Relaxed surfaces of Ba3V2O8 (R-3m)

Miller indices refer to the conventional cell with roughly a = 5.8 Å, c = 21.3 Å. A slab's termination, or an adsorbate's site, needn't be the most stable one. Unless it was free, the lattice is the bulk crystal's, which may come from another functional.

A (0001) slab with H added as an adsorbate (6 Ba, 1 H, 16 O and 4 V atoms, net moment 1 μB), relaxed in r2SCAN with the first 18 atoms held:
27
Lattice="5.7896 0 0 -2.8948 5.014 0 0 0 28.3887" pbc="T T F"
Ba 0 0 6.797
O 2.895 0.071 7.23
O 1.509 2.472 7.23
O 4.281 2.472 7.23
V 2.895 1.671 7.825
O 0 0 9.252
Ba 0 3.343 9.337
O 2.895 1.671 9.536
V 0 0 10.966
O 0 1.61 11.541
O -1.501 4.209 11.541
O 1.501 4.209 11.541
Ba 2.895 1.671 12.115
Ba 0 3.343 13.773
O 1.394 0.805 14.348
O 4.396 0.805 14.348
O 2.895 3.404 14.348
V 0 0 14.923
O 0.258 3.48 16.391
Ba 2.758 1.675 16.478
O 0.101 0.021 16.626
V -0.03 3.204 18.072
O 4.277 2.483 18.576
O 1.308 2.174 18.718
H 2.674 0.713 19.066
O 0.173 4.835 19.1
Ba 2.841 4.869 19.136

A (0001) slab (6 Ba, 16 O and 4 V atoms), relaxed in HSE06+D4 with the first 18 atoms held:
26
Lattice="5.7896 0 0 -2.8948 5.014 0 0 0 28.3887" pbc="T T F"
Ba 0 0 6.797
O 2.895 0.071 7.23
O 1.509 2.472 7.23
O 4.281 2.472 7.23
V 2.895 1.671 7.825
O 0 0 9.252
Ba 0 3.343 9.337
O 2.895 1.671 9.536
V 0 0 10.966
O 0 1.61 11.541
O -1.501 4.209 11.541
O 1.501 4.209 11.541
Ba 2.895 1.671 12.115
Ba 0 3.343 13.773
O 1.394 0.805 14.348
O 4.396 0.805 14.348
O 2.895 3.404 14.348
V 0 0 14.923
O 0 3.343 16.324
Ba 2.895 1.671 16.52
O 0 0 16.615
V 0 3.343 18.019
O -1.377 2.548 18.606
O 1.377 2.548 18.606
O 0 4.932 18.606
Ba 0 0 19.044

A (0001) slab with H added as an adsorbate (6 Ba, 1 H, 16 O and 4 V atoms, net moment 1 μB), relaxed in HSE06+D4 with the first 18 atoms held:
27
Lattice="5.7896 0 0 -2.8948 5.014 0 0 0 28.3887" pbc="T T F"
Ba 0 0 6.797
O 2.895 0.071 7.23
O 1.509 2.472 7.23
O 4.281 2.472 7.23
V 2.895 1.671 7.825
O 0 0 9.252
Ba 0 3.343 9.337
O 2.895 1.671 9.536
V 0 0 10.966
O 0 1.61 11.541
O -1.501 4.209 11.541
O 1.501 4.209 11.541
Ba 2.895 1.671 12.115
Ba 0 3.343 13.773
O 1.394 0.805 14.348
O 4.396 0.805 14.348
O 2.895 3.404 14.348
V 0 0 14.923
Ba 2.757 1.69 16.441
O 0.287 3.44 16.358
O 0.093 0.009 16.602
V -0.015 3.179 18.026
O 4.252 2.563 18.525
O 1.267 2.094 18.67
H 2.7 0.67 19.005
O 0.232 4.812 19.021
Ba 2.872 4.847 19.099
